Relaxed point defects in GaAl4Sb5 (R3m)

Each is one defect in a periodic cell, named by the atoms that it adds and removes. Nearby atoms may have rearranged, and its site needn't be the most stable one. Unless it was free, the lattice is the bulk crystal's, which may come from another functional.

One Sb vacancy (Al28Ga7Sb34, charge +3), relaxed in r2SCAN:
69
Lattice="-8.7246 -7.5557 0 2.1812 -11.3336 0 0 -2.5186 17.8061" pbc="T T T"
Ga -4.391 -15.135 0.044
Ga -2.181 -11.272 0.045
Ga 0.022 -7.577 0.05
Ga -4.328 -7.532 0.046
Ga -2.225 -3.729 0.042
Ga 2.12 -11.324 0.053
Ga -6.554 -11.317 0.552
Sb -6.535 -16.388 0.928
Sb -4.306 -12.629 0.899
Sb -0.025 -12.586 0.917
Sb -2.167 -8.798 0.921
Sb -6.542 -8.743 0.906
Sb -0.061 -5.07 0.896
Sb -4.362 -5.036 0.901
Al -6.547 -16.368 3.609
Al -4.356 -12.595 3.606
Al -0.002 -12.585 3.598
Al -6.545 -8.799 3.612
Al -2.182 -8.813 3.601
Al -4.362 -5.032 3.584
Al -0.008 -5.043 3.603
Sb -4.359 -10.079 4.445
Sb 0.005 -2.525 4.438
Sb -4.353 -17.621 4.457
Sb -6.537 -13.854 4.456
Sb -2.168 -13.86 4.452
Sb 0.003 -10.077 4.454
Sb -2.184 -6.302 4.454
Al -4.354 -17.635 7.126
Al -6.542 -13.856 7.131
Al -2.181 -13.858 7.121
Al -4.363 -10.079 7.117
Al 0 -10.078 7.119
Al -2.181 -6.301 7.124
Al 0.004 -2.526 7.11
Sb -6.536 -18.903 7.973
Sb -4.353 -15.123 7.995
Sb -6.535 -11.344 7.992
Sb -2.173 -11.347 7.981
Sb -4.351 -7.57 7.988
Sb 0.007 -7.568 7.993
Sb -2.17 -3.786 7.984
Al -6.557 -18.908 10.624
Al -4.315 -15.144 10.647
Al -6.542 -11.28 10.646
Al -2.163 -11.344 10.634
Al -4.357 -7.559 10.64
Al -0.049 -7.585 10.646
Al -2.18 -3.761 10.638
Sb -6.541 -16.361 11.492
Sb -2.145 -16.39 11.547
Sb -4.378 -12.616 11.501
Sb -6.539 -8.791 11.545
Sb 0.034 -5.059 11.505
Sb 0.011 -12.6 11.57
Sb -2.198 -8.846 11.553
Al -6.56 -16.901 14.037
Al -3.887 -12.326 14.038
Al -0.464 -4.77 14.047
Al -2.204 -16.377 14.192
Al 0.022 -12.589 14.236
Al -6.53 -8.814 14.189
Al -2.191 -8.808 14.199
Sb -4.336 -17.64 15.187
Sb -2.132 -13.894 15.189
Sb -0.052 -10.076 15.195
Sb -4.37 -10.032 15.188
Sb -2.227 -6.334 15.188
Sb 0.046 -2.477 15.199

One Sb vacancy (Al28Ga7Sb34, charge -3), loosely relaxed in r2SCAN:
69
Lattice="-8.7246 -7.5557 0 2.1812 -11.3336 0 0 -2.5186 17.8061" pbc="T T T"
Sb -6.518 -16.418 0.821
Sb 0.022 -12.668 0.829
Sb -6.538 -9.001 0.78
Sb -2.164 -8.875 0.832
Sb -4.363 -5.135 0.827
Sb -4.357 -12.65 0.857
Sb 0.026 -5.104 0.901
Al -6.538 -16.414 3.487
Al -4.348 -12.637 3.507
Al 0.003 -12.648 3.499
Al -6.546 -8.901 3.458
Al -2.18 -8.853 3.503
Al -4.369 -5.1 3.497
Al -0.017 -5.081 3.545
Sb -6.533 -13.898 4.429
Sb -2.171 -13.916 4.426
Sb -4.352 -10.124 4.434
Sb 0.011 -10.125 4.412
Sb -6.543 -6.379 4.397
Sb -2.187 -6.35 4.457
Sb 0.005 -2.563 4.457
Al -4.374 -17.661 7.084
Al -6.551 -13.874 7.109
Al -2.19 -13.873 7.107
Al -4.369 -10.087 7.117
Al 0.001 -10.092 7.092
Al -2.195 -6.312 7.137
Al -0.004 -2.513 7.142
Sb -4.362 -15.152 7.996
Sb -6.543 -11.356 8.034
Sb -2.173 -11.355 8.01
Sb -4.37 -7.576 8.041
Sb -0.002 -7.587 8.013
Sb -2.185 -3.787 8.034
Sb -6.541 -18.885 8.058
Al -4.444 -15.126 10.691
Al -6.559 -11.324 10.741
Al -2.184 -11.32 10.713
Al 0.055 -7.576 10.71
Al -4.365 -7.536 10.743
Al -2.198 -3.746 10.734
Al -6.54 -18.726 10.774
Sb -2.206 -16.341 11.612
Sb -4.352 -12.604 11.576
Sb 0.032 -12.546 11.613
Sb -6.557 -8.787 11.617
Sb -2.168 -8.813 11.61
Sb -0.028 -5.045 11.582
Sb -6.544 -16.268 11.84
Al -2.231 -16.378 14.333
Al -4.536 -12.938 14.279
Al 0.135 -12.423 14.326
Al -2.174 -8.956 14.33
Al -6.535 -8.706 14.334
Al 0.108 -5.324 14.285
Al -6.606 -14.421 14.971
Sb -4.577 -17.412 15.087
Sb -2.089 -13.787 15.104
Sb -4.438 -10.262 15.076
Sb 0.283 -9.75 15.096
Sb -2.24 -6.383 15.112
Sb 0.057 -2.633 15.092
Ga -6.562 -14.039 17.488
Ga -4.329 -17.656 17.706
Ga -4.395 -10.173 17.737
Ga -0.01 -10.092 17.716
Ga -2.186 -13.905 17.763
Ga -8.691 -10.13 17.755
Ga -2.166 -6.387 17.77

One Sb vacancy (Al28Ga7Sb34, charge +1), relaxed in r2SCAN:
69
Lattice="-8.7246 -7.5557 0 2.1812 -11.3336 0 0 -2.5186 17.8061" pbc="T T T"
Ga -6.56 -11.323 0.463
Sb -4.375 -5.039 0.84
Sb -6.536 -16.382 0.877
Sb -4.302 -12.626 0.871
Sb -0.02 -12.591 0.851
Sb -6.549 -8.75 0.892
Sb -2.173 -8.806 0.858
Sb -0.068 -5.075 0.886
Al -0.009 -12.587 3.535
Al -2.175 -8.809 3.541
Al -4.366 -5.035 3.527
Al -6.547 -16.382 3.557
Al -4.354 -12.594 3.575
Al -6.545 -8.816 3.589
Al -0.001 -5.037 3.582
Sb -6.533 -13.866 4.436
Sb -2.161 -13.868 4.445
Sb -4.345 -10.079 4.44
Sb -0.001 -10.086 4.443
Sb -6.533 -6.296 4.441
Sb -2.188 -6.301 4.436
Sb -0.007 -2.518 4.445
Al -4.356 -17.637 7.121
Al -6.542 -13.858 7.117
Al -2.164 -13.862 7.132
Al -4.356 -10.079 7.123
Al -0.011 -10.088 7.127
Al -2.183 -6.295 7.117
Al -0.003 -2.507 7.13
Sb -6.537 -18.882 8.026
Sb -4.347 -15.123 7.991
Sb -2.183 -11.358 8.036
Sb -6.539 -11.34 7.991
Sb -4.35 -7.568 8.011
Sb 0.002 -7.572 7.99
Sb -2.155 -3.795 8.039
Al -6.538 -18.869 10.708
Al -4.352 -15.114 10.655
Al -6.547 -11.328 10.659
Al -2.185 -11.346 10.72
Al -4.352 -7.555 10.687
Al 0 -7.571 10.657
Al -2.167 -3.788 10.727
Sb -2.167 -16.379 11.586
Sb -6.53 -16.337 11.581
Sb -4.394 -12.618 11.58
Sb 0.02 -12.599 11.584
Sb -6.537 -8.813 11.563
Sb -2.174 -8.834 11.583
Sb 0.049 -5.079 11.595
Al -6.54 -16.017 14.249
Al -4.629 -12.725 14.241
Al 0.042 -12.58 14.244
Al -6.603 -8.746 14.231
Al -2.108 -16.346 14.262
Al -2.21 -8.926 14.256
Al 0.244 -5.23 14.264
Sb -4.403 -17.494 15.11
Sb -2.259 -13.786 15.103
Sb -4.478 -10.141 15.123
Sb 0.106 -9.989 15.127
Sb -2.104 -6.385 15.131
Sb 0.043 -2.61 15.135
Ga -2.184 -13.805 17.749
Ga -4.391 -17.635 17.752
Ga 2.138 -13.837 17.781
Ga -4.355 -10.059 17.77
Ga 0.012 -10.084 17.774
Ga -2.219 -6.269 17.769

One Sb vacancy (Al28Ga7Sb34, charge -1), relaxed in r2SCAN:
69
Lattice="-8.7246 -7.5557 0 2.1812 -11.3336 0 0 -2.5186 17.8061" pbc="T T T"
Ga 2.115 -11.232 0.037
Ga -2.294 -3.786 0.045
Sb -4.617 -12.424 0.62
Sb -6.641 -8.819 0.841
Sb -2.22 -8.775 0.827
Sb -6.599 -16.289 0.877
Sb -0.071 -12.57 0.852
Sb -4.471 -5.048 0.858
Sb -0.061 -4.986 0.859
Al -4.449 -12.531 3.369
Al -6.573 -16.343 3.544
Al -0.038 -12.572 3.524
Al -6.59 -8.834 3.519
Al -2.203 -8.784 3.513
Al -4.4 -5.036 3.528
Al -0.021 -5.002 3.534
Sb -6.552 -13.824 4.422
Sb -2.24 -13.828 4.366
Sb -4.381 -10.07 4.417
Sb -0.022 -10.058 4.45
Sb -6.571 -6.315 4.419
Sb -2.194 -6.278 4.442
Sb -0.039 -2.507 4.472
Al -4.355 -17.657 7.097
Al -2.161 -13.854 7.082
Al -6.534 -13.846 7.107
Al -4.37 -10.096 7.115
Al -0.002 -10.062 7.14
Al -2.166 -6.292 7.132
Al -0.002 -2.52 7.155
Sb -6.53 -18.886 8.043
Sb -4.33 -15.134 7.952
Sb -2.174 -11.355 8.023
Sb -4.341 -7.579 8.017
Sb -6.542 -11.356 8.06
Sb 0.023 -7.549 8.062
Sb -2.151 -3.797 8.097
Al -4.297 -15.132 10.616
Al -6.482 -18.888 10.731
Al -2.147 -11.374 10.715
Al -4.316 -7.59 10.712
Al -6.522 -11.407 10.76
Al 0.064 -7.553 10.768
Al -2.061 -3.844 10.839
Sb -6.444 -16.363 11.605
Sb -2.122 -16.405 11.605
Sb -4.313 -12.668 11.595
Sb 0.068 -12.61 11.602
Sb -6.494 -8.864 11.597
Sb -2.129 -8.864 11.614
Sb 0.14 -5.134 11.924
Al -6.113 -15.788 14.249
Al -4.638 -13.213 14.245
Al -2.037 -16.365 14.299
Al 0.11 -12.46 14.275
Al -2.179 -9.009 14.313
Al -6.505 -8.86 14.284
Al 0.278 -5.259 14.824
Sb -4.271 -17.604 15.129
Sb -2.114 -13.798 15.107
Sb -4.45 -10.418 15.091
Sb 0.284 -9.837 15.098
Sb -2.144 -6.453 15.206
Sb 0.025 -2.554 15.195
Ga -7.055 -13.58 17.175
Ga -4.469 -10.086 17.743
Ga -0.05 -9.989 17.748
Ga -4.423 -17.521 17.783
Ga -2.275 -13.82 17.762

One Sb vacancy (Al28Ga7Sb34, charge -2, atomic moments summing to 0.4 μB), loosely relaxed in r2SCAN:
69
Lattice="-8.7246 -7.5557 0 2.1812 -11.3336 0 0 -2.5186 17.8061" pbc="T T T"
Ga 2.164 -11.279 0
Ga -2.228 -3.803 0.015
Sb -4.535 -12.461 0.706
Sb -6.603 -8.866 0.845
Sb -2.193 -8.783 0.828
Sb -4.435 -5.041 0.839
Sb 0.038 -4.955 0.831
Sb -6.571 -16.32 0.852
Sb -0.024 -12.592 0.851
Al -4.41 -12.548 3.414
Al -6.562 -16.352 3.522
Al -0.018 -12.584 3.519
Al -6.575 -8.821 3.513
Al -2.197 -8.79 3.508
Al -4.392 -5.033 3.512
Al -0.01 -5.005 3.503
Sb -6.546 -13.832 4.419
Sb -2.214 -13.837 4.392
Sb -4.372 -10.068 4.429
Sb -0.013 -10.067 4.439
Sb -6.559 -6.306 4.43
Sb -2.186 -6.279 4.428
Sb -0.017 -2.512 4.471
Al -4.362 -17.645 7.108
Al -2.169 -13.853 7.093
Al -6.541 -13.848 7.102
Al -4.366 -10.087 7.12
Al -0.007 -10.071 7.128
Al -2.18 -6.288 7.116
Al -0.001 -2.515 7.154
Sb -4.341 -15.126 7.977
Sb -2.177 -11.354 8.04
Sb -4.349 -7.571 8.028
Sb 0.007 -7.556 8.03
Sb -6.537 -18.882 8.056
Sb -6.539 -11.351 8.056
Sb -2.164 -3.79 8.073
Al -4.335 -15.113 10.653
Al -2.181 -11.371 10.743
Al -4.341 -7.576 10.729
Al 0.034 -7.55 10.728
Al -6.51 -18.858 10.756
Al -6.542 -11.399 10.757
Al -2.1 -3.827 10.797
Sb -2.148 -16.387 11.615
Sb -6.489 -16.328 11.64
Sb 0.045 -12.606 11.617
Sb -6.522 -8.851 11.613
Sb -2.153 -8.855 11.623
Sb -4.348 -12.654 11.66
Sb 0.072 -5.114 11.816
Al -2.09 -16.371 14.322
Al -6.313 -15.552 14.299
Al 0.122 -12.515 14.308
Al -2.206 -8.999 14.334
Al -6.557 -8.818 14.314
Al -4.713 -13.175 14.362
Al 0.403 -5.482 14.66
Sb -4.4 -17.513 15.1
Sb -2.139 -13.799 15.125
Sb -4.48 -10.372 15.116
Sb 0.253 -9.851 15.107
Sb -2.143 -6.431 15.171
Sb 0.041 -2.682 15.157
Ga -6.801 -13.652 17.073
Ga -4.404 -17.528 17.76
Ga -2.231 -13.84 17.785
Ga -4.458 -10.091 17.775
Ga -0.027 -9.975 17.764

One Ga vacancy (Al28Ga6Sb35, charge -3), relaxed in r2SCAN:
69
Lattice="-8.7246 -7.5557 0 2.1812 -11.3336 0 0 -2.5186 17.8061" pbc="T T T"
Ga -4.485 -15.137 0.091
Ga -2.1 -11.402 0.076
Ga -6.544 -11.211 0.077
Ga -4.428 -7.624 0.077
Ga 0.122 -7.572 0.093
Ga -2.226 -3.663 0.073
Sb -6.53 -16.663 0.771
Sb 0.24 -12.466 0.763
Sb -2.14 -8.831 0.835
Sb -6.753 -8.676 0.779
Sb -4.373 -5.057 0.84
Sb -0.013 -5.018 0.84
Sb -4.368 -12.587 0.851
Al -6.541 -16.347 3.401
Al -0.022 -12.605 3.399
Al -6.524 -8.82 3.418
Al -4.369 -12.589 3.518
Al -2.161 -8.829 3.503
Al -4.379 -5.042 3.508
Al 0.003 -5.014 3.507
Sb -6.544 -13.863 4.425
Sb -2.173 -13.857 4.423
Sb -4.354 -10.071 4.427
Sb 0.035 -10.096 4.396
Sb -6.558 -6.311 4.407
Sb -2.172 -6.302 4.413
Sb 0.004 -2.494 4.401
Al -4.365 -17.629 7.074
Al -2.191 -13.851 7.088
Al -6.548 -13.848 7.09
Al -4.364 -10.072 7.09
Al -0.001 -10.078 7.062
Al -2.182 -6.295 7.084
Al -0.003 -2.513 7.068
Sb -6.539 -18.893 8.004
Sb -4.362 -15.121 8.013
Sb -6.543 -11.335 8.007
Sb -2.174 -11.338 8.006
Sb -4.356 -7.558 8.006
Sb 0.004 -7.571 8.002
Sb -2.177 -3.781 8.001
Al -6.55 -18.894 10.689
Al -4.37 -15.11 10.698
Al -6.554 -11.325 10.69
Al -2.187 -11.333 10.689
Al -4.366 -7.555 10.691
Al -0.006 -7.558 10.687
Al -2.18 -3.772 10.686
Sb -6.544 -16.38 11.606
Sb -2.176 -16.376 11.6
Sb -4.364 -12.595 11.604
Sb -0.006 -12.595 11.599
Sb -6.536 -8.814 11.599
Sb -2.179 -8.823 11.608
Sb 0.002 -5.052 11.59
Al -6.551 -16.363 14.316
Al -2.191 -16.373 14.308
Al -4.366 -12.589 14.314
Al 0.09 -12.645 14.305
Al -6.65 -8.863 14.305
Al -2.182 -8.813 14.317
Al -0.009 -4.917 14.294
Sb -4.365 -17.656 15.185
Sb -2.158 -13.85 15.177
Sb -6.566 -13.837 15.178
Sb -4.383 -10.064 15.179
Sb 0.006 -10.103 15.188
Sb -2.158 -6.286 15.175
Sb -0.001 -2.523 15.389

One Ga vacancy (Al28Ga6Sb35, charge -2, atomic moments summing to 0.5 μB), relaxed in r2SCAN:
69
Lattice="-8.7246 -7.5557 0 2.1812 -11.3336 0 0 -2.5186 17.8061" pbc="T T T"
Ga -4.431 -15.185 0.022
Ga -6.541 -11.201 0.045
Ga 0.053 -7.606 0.035
Ga -2.157 -3.661 0.025
Ga -2.124 -11.417 0.051
Ga -4.429 -7.612 0.056
Sb -6.558 -16.6 0.833
Sb -4.404 -12.621 0.849
Sb 0.226 -12.42 0.791
Sb -2.181 -8.847 0.844
Sb -6.765 -8.639 0.792
Sb -4.332 -5.032 0.841
Sb 0.019 -5.027 0.849
Al -0.005 -12.589 3.439
Al -6.512 -8.817 3.43
Al -6.54 -16.376 3.486
Al -4.365 -12.595 3.522
Al -2.166 -8.826 3.515
Al -4.369 -5.031 3.514
Al 0.005 -5.017 3.523
Sb -6.54 -13.865 4.429
Sb -2.166 -13.852 4.423
Sb -4.351 -10.078 4.429
Sb 0.019 -10.093 4.432
Sb -6.535 -6.316 4.425
Sb -2.172 -6.302 4.418
Sb 0.018 -2.494 4.407
Al -4.359 -17.628 7.094
Al -6.548 -13.853 7.1
Al -2.187 -13.847 7.094
Al -4.363 -10.075 7.096
Al -0.003 -10.076 7.097
Al -2.182 -6.296 7.093
Al -0.002 -2.514 7.078
Sb -6.536 -18.895 8.008
Sb -4.359 -15.118 8.014
Sb -6.542 -11.337 8.001
Sb -2.177 -11.339 8.013
Sb -4.353 -7.563 8.009
Sb 0.002 -7.566 8.012
Sb -2.178 -3.782 7.999
Al -6.55 -18.895 10.691
Al -4.369 -15.109 10.698
Al -6.554 -11.327 10.682
Al -2.189 -11.334 10.694
Al -4.367 -7.558 10.692
Al -0.006 -7.553 10.694
Al -2.183 -3.773 10.682
Sb -6.544 -16.38 11.602
Sb -2.177 -16.378 11.595
Sb -4.367 -12.595 11.599
Sb -0.006 -12.598 11.591
Sb -6.539 -8.82 11.592
Sb -2.179 -8.821 11.604
Sb 0.002 -5.044 11.584
Al -6.557 -16.359 14.304
Al -2.191 -16.372 14.296
Al 0.091 -12.662 14.288
Al -4.368 -12.587 14.3
Al -6.66 -8.884 14.289
Al -2.191 -8.814 14.304
Al -0.005 -4.902 14.28
Sb -4.372 -17.669 15.149
Sb -2.165 -13.851 15.167
Sb -6.57 -13.828 15.165
Sb -4.389 -10.064 15.172
Sb -0.002 -10.111 15.158
Sb -2.151 -6.279 15.152
Sb -0.01 -2.52 15.414

One Al vacancy (Al27Ga7Sb35, charge -3), relaxed in r2SCAN:
69
Lattice="-8.7246 -7.5557 0 2.1812 -11.3336 0 0 -2.5186 17.8061" pbc="T T T"
Ga -6.56 -18.743 0.054
Ga -4.487 -15.163 0.058
Ga -6.551 -11.317 0.056
Ga -2.194 -11.319 0.052
Ga 0.105 -7.608 0.061
Ga -4.374 -7.545 0.055
Ga -2.185 -3.767 0.055
Sb -4.36 -12.619 0.913
Sb 0.024 -12.58 0.908
Sb -6.57 -8.799 0.914
Sb -2.157 -8.803 0.914
Sb 0.008 -5.063 0.917
Sb -4.381 -5.026 0.914
Sb -6.541 -16.375 1.22
Al -4.468 -12.627 3.627
Al -0.047 -12.486 3.619
Al -2.098 -8.887 3.624
Al -6.535 -8.703 3.627
Al -4.418 -5.124 3.626
Al 0.122 -5.051 3.629
Sb -4.56 -17.501 4.34
Sb -6.532 -14.12 4.326
Sb 0.226 -9.953 4.324
Sb -2.192 -13.882 4.407
Sb -4.363 -10.075 4.42
Sb -2.131 -6.31 4.407
Sb -0.014 -2.493 4.406
Al -4.343 -17.636 6.971
Al -6.541 -13.835 6.954
Al -0.018 -10.082 6.954
Al -2.202 -13.855 7.077
Al -4.366 -10.072 7.089
Al -2.159 -6.311 7.076
Al 0.003 -2.495 7.076
Sb -6.538 -18.864 7.963
Sb -4.378 -15.13 7.967
Sb -6.543 -11.351 7.986
Sb -2.167 -11.337 7.989
Sb -4.356 -7.552 7.993
Sb 0.038 -7.577 7.962
Sb -2.174 -3.784 7.981
Al -6.547 -18.878 10.632
Al -4.367 -15.106 10.636
Al 0.001 -7.552 10.63
Al -6.549 -11.326 10.652
Al -2.187 -11.329 10.655
Al -4.36 -7.55 10.658
Al -2.183 -3.773 10.653
Sb -6.539 -16.369 11.571
Sb -2.179 -16.369 11.574
Sb -4.363 -12.597 11.577
Sb 0.007 -12.592 11.57
Sb -6.542 -8.812 11.569
Sb -2.169 -8.815 11.575
Sb 0.004 -5.045 11.571
Al -6.549 -16.372 14.26
Al -2.192 -16.369 14.264
Al -4.369 -12.588 14.265
Al 0.002 -12.585 14.259
Al -6.555 -8.807 14.257
Al -2.181 -8.814 14.264
Al -0.007 -5.031 14.262
Sb -4.361 -17.634 15.168
Sb -6.543 -13.856 15.17
Sb -2.177 -13.854 15.165
Sb -4.361 -10.074 15.167
Sb 0.002 -10.078 15.171
Sb -2.18 -6.3 15.169
Sb 0.002 -2.524 15.166

One Al vacancy (Al27Ga7Sb35, charge -2, atomic moments summing to 0.5 μB), relaxed in r2SCAN:
69
Lattice="-8.7246 -7.5557 0 2.1812 -11.3336 0 0 -2.5186 17.8061" pbc="T T T"
Ga -6.559 -18.743 0.026
Ga -4.492 -15.178 0.041
Ga -6.558 -11.314 0.044
Ga -2.196 -11.321 0.041
Ga 0.1 -7.621 0.041
Ga -4.379 -7.543 0.039
Ga -2.192 -3.772 0.043
Sb -4.372 -12.631 0.881
Sb 0.029 -12.577 0.884
Sb -6.576 -8.791 0.896
Sb -2.167 -8.805 0.898
Sb 0.001 -5.071 0.889
Sb -4.387 -5.026 0.905
Sb -6.553 -16.383 1.21
Al -4.425 -12.681 3.57
Al 0.029 -12.478 3.574
Al -2.135 -8.895 3.596
Al -6.529 -8.682 3.592
Al -4.411 -5.101 3.606
Al 0.058 -5.08 3.582
Sb -4.563 -17.458 4.349
Sb -6.563 -14.079 4.399
Sb -2.145 -13.848 4.408
Sb -4.401 -10.115 4.417
Sb 0.206 -9.903 4.355
Sb -2.169 -6.326 4.416
Sb 0.026 -2.502 4.416
Al -4.332 -17.629 6.981
Al -6.54 -13.858 7.046
Al 0.003 -10.063 7.002
Al -2.187 -13.844 7.083
Al -4.363 -10.075 7.092
Al -2.165 -6.307 7.089
Al 0.005 -2.496 7.09
Sb -6.522 -18.862 7.971
Sb -4.353 -15.132 7.985
Sb -6.54 -11.347 7.992
Sb -2.161 -11.33 7.988
Sb -4.354 -7.557 7.995
Sb 0.022 -7.571 8
Sb -2.171 -3.782 7.987
Al -6.546 -18.878 10.644
Al -4.359 -15.106 10.656
Al -6.548 -11.332 10.664
Al -2.182 -11.325 10.661
Al -4.36 -7.553 10.664
Al 0 -7.552 10.666
Al -2.184 -3.773 10.663
Sb -6.534 -16.37 11.577
Sb -2.175 -16.374 11.58
Sb -4.357 -12.595 11.578
Sb 0.007 -12.594 11.57
Sb -6.541 -8.816 11.564
Sb -2.173 -8.816 11.583
Sb 0.003 -5.042 11.579
Al -6.554 -8.81 14.249
Al -6.549 -16.375 14.264
Al -2.193 -16.372 14.269
Al -4.369 -12.588 14.266
Al -0.002 -12.587 14.257
Al -2.185 -8.815 14.269
Al -0.007 -5.031 14.266
Sb -4.363 -17.641 15.163
Sb -6.545 -13.857 15.166
Sb -2.18 -13.857 15.162
Sb -4.364 -10.075 15.162
Sb -0.001 -10.08 15.163
Sb -2.181 -6.301 15.168
Sb 0.002 -2.521 15.153

One interstitial Sb atom (Al28Ga7Sb36, charge +1), relaxed in r2SCAN:
71
Lattice="-8.7246 -7.5557 0 2.1812 -11.3336 0 0 -2.5186 17.8061" pbc="T T T"
Ga -4.766 -15.117 0.022
Ga -2.25 -11.092 0.016
Sb -6.813 -16.488 0.902
Sb -4.336 -12.589 0.865
Sb -6.586 -8.816 0.883
Sb -2.316 -8.628 0.906
Sb 0.26 -5.139 0.903
Sb -0.102 -12.308 1.072
Sb -4.944 -5.168 1.164
Al -4.425 -12.562 3.541
Al -6.632 -16.367 3.577
Al -6.593 -8.785 3.568
Al -2.234 -8.769 3.571
Al -0.063 -4.999 3.579
Al -0.067 -12.555 3.718
Al -4.477 -5.035 3.761
Sb -6.589 -13.844 4.427
Sb -4.398 -10.048 4.42
Sb -4.477 -17.643 4.538
Sb -2.262 -13.83 4.485
Sb -0.069 -10.03 4.515
Sb -2.224 -6.269 4.465
Sb -0.035 -2.5 4.467
Al -2.224 -13.851 7.147
Al -6.554 -13.841 7.112
Al -4.364 -10.035 7.091
Al -2.202 -6.272 7.144
Al -0.025 -2.511 7.15
Al -4.425 -17.633 7.197
Al -0.032 -10.048 7.175
Sb -6.52 -11.312 7.944
Sb -4.388 -15.114 8.043
Sb -2.205 -11.339 7.985
Sb -4.379 -7.537 8.014
Sb -0.005 -7.533 8.01
Sb -2.209 -3.768 8.021
Sb -6.587 -18.9 8.054
Al -2.179 -11.362 10.637
Al -6.466 -11.28 10.597
Al -6.554 -18.884 10.714
Al -4.345 -15.106 10.718
Al -4.363 -7.507 10.69
Al 0.019 -7.532 10.672
Al -2.2 -3.772 10.694
Sb 0.085 -4.976 11.412
Sb -2.171 -8.849 11.453
Sb -6.533 -16.365 11.578
Sb -4.341 -12.584 11.579
Sb 0.001 -12.6 11.573
Sb -6.525 -8.799 11.558
Sb -2.169 -16.361 11.671
Al 0.243 -4.973 14.032
Al -2.12 -8.932 14.088
Al -6.504 -16.368 14.239
Al 0.03 -12.618 14.232
Al -6.531 -8.816 14.225
Al -4.286 -12.57 14.251
Al -2.103 -16.411 14.406
Sb -1.894 -6.362 14.63
Sb -6.444 -13.854 15.117
Sb 0.044 -10.106 15.099
Sb -4.325 -10.034 15.117
Sb 0.034 -2.555 15.093
Sb -4.36 -17.669 15.177
Sb -2.123 -13.845 15.179
Ga -1.504 -6.661 17.173
Sb -1.542 -16.904 17.653
Ga -0.115 -10.115 17.73
Ga -0.034 -2.608 17.733
Ga -6.438 -13.797 17.764
Ga -4.491 -9.982 17.758

One interstitial Sb atom (Al28Ga7Sb36, charge +3), relaxed in r2SCAN:
71
Lattice="-8.7246 -7.5557 0 2.1812 -11.3336 0 0 -2.5186 17.8061" pbc="T T T"
Sb 0.066 -5.076 0.835
Sb -6.547 -16.388 0.902
Sb -4.392 -12.593 0.894
Sb 0.007 -12.526 0.872
Sb -2.153 -8.853 0.899
Sb -6.513 -8.795 0.897
Sb -4.411 -5.077 0.851
Sb -2.187 -3.775 2.564
Al -4.352 -12.532 3.543
Al -6.522 -8.837 3.55
Al -6.554 -16.365 3.562
Al 0.005 -12.403 3.65
Al -2.214 -8.807 3.551
Al -4.544 -5.122 3.638
Al 0.145 -5.129 3.624
Sb -4.479 -17.705 4.542
Sb -6.413 -13.889 4.516
Sb -2.207 -13.842 4.502
Sb -4.351 -10.057 4.497
Sb -2.199 -6.306 4.517
Sb 0.025 -2.528 4.514
Sb -0.011 -9.948 4.551
Al -4.384 -17.639 7.22
Al -2.178 -13.858 7.22
Al -6.539 -13.846 7.195
Al -4.367 -10.069 7.172
Al -0.013 -10.064 7.225
Al -2.191 -6.28 7.232
Al -0.019 -2.525 7.23
Sb -4.36 -15.122 8.046
Sb -6.536 -11.333 8.036
Sb -2.189 -11.341 8.04
Sb -4.366 -7.566 8.043
Sb 0.006 -7.55 8.047
Sb -6.557 -18.9 8.068
Sb -2.185 -3.78 8.08
Al -6.552 -18.893 10.744
Al -4.371 -15.101 10.72
Al -6.538 -11.319 10.715
Al -2.189 -11.349 10.718
Al -4.37 -7.554 10.72
Al -0.002 -7.549 10.726
Al -2.188 -3.769 10.751
Sb -6.541 -16.373 11.591
Sb -2.192 -16.373 11.573
Sb -4.363 -12.596 11.6
Sb -0.002 -12.595 11.611
Sb -6.538 -8.816 11.603
Sb -2.178 -8.829 11.561
Sb 0.015 -5.034 11.568
Al -2.235 -16.338 14.226
Al -2.181 -8.858 14.22
Al 0.049 -5 14.221
Al -6.539 -16.361 14.258
Al -4.363 -12.583 14.267
Al -0.002 -12.584 14.271
Al -6.544 -8.81 14.267
Sb -2.176 -6.29 14.93
Sb -4.361 -17.637 15.149
Sb -6.537 -13.853 15.139
Sb -2.173 -13.849 15.144
Sb -4.357 -10.07 15.145
Sb 0.013 -10.067 15.134
Sb 0.002 -2.516 15.147
Ga -2.181 -6.291 17.523
Ga -4.433 -17.583 17.78
Ga -2.264 -13.853 17.772
Ga -6.509 -13.774 17.77
Ga -4.318 -10.143 17.775
Ga -0.015 -10.136 17.764
Ga -8.655 -10.05 17.775
